Relaxed surfaces of TiFeSiCo (R-3m)

Miller indices refer to the conventional cell with roughly a = 4.0 Å, c = 19.7 Å. A slab's termination, or an adsorbate's site, needn't be the most stable one. Unless it was free, the lattice is the bulk crystal's, which may come from another functional.

A (01-18) slab (12 Co, 12 Fe, 12 Si and 12 Ti atoms, net moment 0.5 μB), relaxed in r2SCAN:
48
Lattice="4.0706 0 0 0 11.1442 0 0 0 24.9415" pbc="T T F"
Ti 2.035 2.8 7.327
Ti 2.035 8.339 7.327
Si 2.035 0.039 7.418
Si 2.035 5.538 7.436
Fe 0 6.854 7.371
Fe 0 9.869 7.39
Co 0 1.361 7.531
Co 0 4.199 7.51
Si 0 8.344 9.328
Co 2.035 1.407 9.441
Si 0 2.798 9.427
Fe 2.035 4.141 9.418
Ti 0 5.577 9.432
Fe 2.035 7.003 9.408
Co 2.035 9.736 9.428
Ti 0 11.136 9.44
Si 2.035 5.559 11.424
Ti 2.035 8.352 11.448
Si 2.035 0.012 11.489
Fe 0 1.384 11.456
Ti 2.035 2.791 11.46
Fe 0 4.19 11.464
Co 0 6.978 11.462
Co 0 9.729 11.46
Fe 2.035 1.399 13.486
Si 0 2.771 13.452
Co 2.035 4.199 13.482
Ti 0 5.576 13.494
Co 2.035 6.95 13.479
Si 0 8.368 13.517
Fe 2.035 9.738 13.477
Ti 0 11.137 13.482
Co 0 1.377 15.501
Ti 2.035 2.791 15.502
Co 0 4.192 15.514
Fe 0 6.925 15.534
Ti 2.035 8.351 15.51
Fe 0 9.787 15.523
Si 2.035 11.13 15.514
Si 2.035 5.584 15.614
Co 2.035 1.422 17.411
Co 2.035 9.728 17.432
Si 0 2.745 17.523
Si 0 8.39 17.506
Fe 2.035 4.059 17.552
Ti 0 5.588 17.614
Fe 2.035 7.074 17.571
Ti 0 11.128 17.614

A (11-20) slab (12 Co, 12 Fe, 12 Si and 12 Ti atoms), relaxed in r2SCAN:
48
Lattice="6.8989 0 0 2.1006 6.573 0 0 0 24.8765" pbc="T T F"
Ti 0 0 7.278
Ti 4.5 3.287 7.321
Si 2.248 1.642 7.391
Fe 6.881 2.497 7.354
Fe 2.118 4.076 7.352
Si 6.751 4.931 7.391
Co 4.521 0.771 7.456
Co 4.478 5.802 7.457
Si 5.69 1.675 9.343
Si 3.309 4.897 9.343
Ti 3.449 0 9.412
Co 1.093 0.799 9.389
Fe 3.384 2.468 9.386
Ti 1.05 3.287 9.398
Fe 5.615 4.105 9.386
Co 7.906 5.774 9.389
Ti 0 0 11.425
Co 4.574 0.819 11.427
Si 2.245 1.679 11.424
Fe 6.815 2.449 11.419
Ti 4.5 3.286 11.421
Fe 2.185 4.124 11.419
Si 6.755 4.894 11.424
Co 4.426 5.754 11.427
Co 1.124 0.819 13.45
Co 7.875 5.754 13.45
Ti 3.45 0 13.452
Si 5.694 1.679 13.453
Fe 3.365 2.449 13.457
Ti 1.05 3.286 13.456
Fe 5.634 4.124 13.457
Si 3.305 4.894 13.453
Ti 0 0 15.465
Co 4.543 0.799 15.488
Si 2.241 1.676 15.533
Fe 6.834 2.468 15.491
Ti 4.5 3.286 15.478
Fe 2.166 4.105 15.491
Si 6.759 4.898 15.533
Co 4.457 5.774 15.488
Co 1.072 0.771 17.42
Co 7.927 5.802 17.42
Si 5.698 1.642 17.485
Fe 3.432 2.497 17.524
Fe 5.568 4.076 17.523
Si 3.302 4.931 17.485
Ti 3.45 0 17.599
Ti 1.05 3.286 17.556

A (0001) slab (8 Co, 8 Fe, 8 Si and 8 Ti atoms), relaxed in r2SCAN with the first 12 atoms held:
32
Lattice="4.0706 0 0 0 6.8989 0 0 0 27.0293" pbc="T T F"
Fe 0 2.184 11.469
Fe 2.035 5.633 11.469
Si 2.035 3.308 12.243
Si 0 6.758 12.243
Co 2.035 0.989 13.106
Co 0 4.439 13.106
Ti 0 2.101 13.923
Ti 2.035 5.55 13.923
Co 2.035 3.212 14.74
Co 0 6.661 14.74
Si 2.035 0.893 15.603
Si 0 4.342 15.603
Ti 2.035 3.348 7.452
Ti 0 6.797 7.452
Co 2.035 1.053 8.304
Co 0 4.502 8.304
Si 0 2.203 8.95
Si 2.035 5.653 8.95
Fe 2.035 3.355 9.784
Fe 0 6.804 9.784
Ti 2.035 1.04 10.649
Ti 0 4.489 10.649
Fe 0 2.02 16.359
Fe 2.035 5.469 16.359
Ti 2.035 3.15 17.213
Ti 0 6.599 17.213
Fe 2.035 0.82 18.157
Fe 0 4.269 18.157
Si 0 1.99 18.816
Si 2.035 5.44 18.816
Co 2.035 3.151 19.545
Co 0 6.601 19.545

A (01-15) slab (20 Co, 20 Fe, 20 Si and 20 Ti atoms), relaxed in r2SCAN with the first 28 atoms held:
80
Lattice="8.0103 0 0 -2.064 8.8621 0 0 0 27.3867" pbc="T T F"
Co 1.627 6.916 11.584
Co 5.632 6.916 11.584
Si -0.381 5.485 11.879
Si 3.624 5.485 11.879
Fe 1.621 4.118 12.236
Fe 5.626 4.118 12.236
Ti -0.389 2.711 12.55
Ti 3.616 2.711 12.55
Fe 1.606 1.305 12.865
Fe 5.611 1.305 12.865
Si 1.544 8.8 13.222
Si 5.549 8.8 13.222
Co -0.464 7.369 13.517
Co 3.541 7.369 13.517
Ti 1.55 5.967 13.851
Ti 5.555 5.967 13.851
Co -0.442 4.564 14.184
Co 3.564 4.564 14.184
Si 1.556 3.133 14.479
Si 5.561 3.133 14.479
Fe 3.558 1.767 14.836
Fe 7.563 1.767 14.836
Ti 1.547 0.36 15.151
Ti 5.553 0.36 15.151
Fe 1.478 7.815 15.465
Fe 5.483 7.815 15.465
Si -0.525 6.449 15.822
Si 3.48 6.449 15.822
Ti -0.32 7.326 7.427
Ti 3.685 7.326 7.427
Fe 1.684 5.9 7.775
Fe 5.689 5.9 7.775
Si -0.315 4.547 8.028
Si 3.69 4.547 8.028
Co 1.69 3.28 8.436
Co 5.695 3.28 8.436
Ti -0.302 1.797 8.543
Ti 3.703 1.797 8.543
Co 1.705 0.365 9.041
Co 5.711 0.365 9.041
Si 1.656 7.893 9.232
Si 5.661 7.893 9.232
Fe -0.335 6.506 9.609
Fe 3.67 6.506 9.609
Ti 1.657 5.057 9.978
Ti 5.662 5.057 9.978
Fe -0.339 3.622 10.283
Fe 3.666 3.622 10.283
Si 1.659 2.273 10.579
Si 5.664 2.273 10.579
Co 3.673 0.886 10.899
Co 7.678 0.886 10.899
Ti -0.394 8.329 11.247
Ti 3.611 8.329 11.247
Co 1.493 4.998 16.116
Co 5.498 4.998 16.116
Ti -0.509 3.609 16.46
Ti 3.496 3.609 16.46
Co 1.496 2.189 16.775
Co 5.501 2.189 16.775
Si 3.512 0.8 17.106
Si 7.517 0.8 17.106
Fe -0.554 8.317 17.398
Fe 3.451 8.317 17.398
Ti 1.453 6.854 17.743
Ti 5.458 6.854 17.743
Fe -0.609 5.36 18.318
Fe 3.396 5.36 18.318
Si 1.438 3.989 18.458
Si 5.444 3.989 18.458
Co -0.526 2.662 18.6
Co 3.479 2.662 18.6
Ti 1.482 1.272 19.138
Ti 5.488 1.272 19.138
Co 1.441 8.689 19.241
Co 5.446 8.689 19.241
Si -0.543 7.484 19.641
Si 3.462 7.484 19.641
Fe 1.474 6.038 19.95
Fe 5.479 6.038 19.95
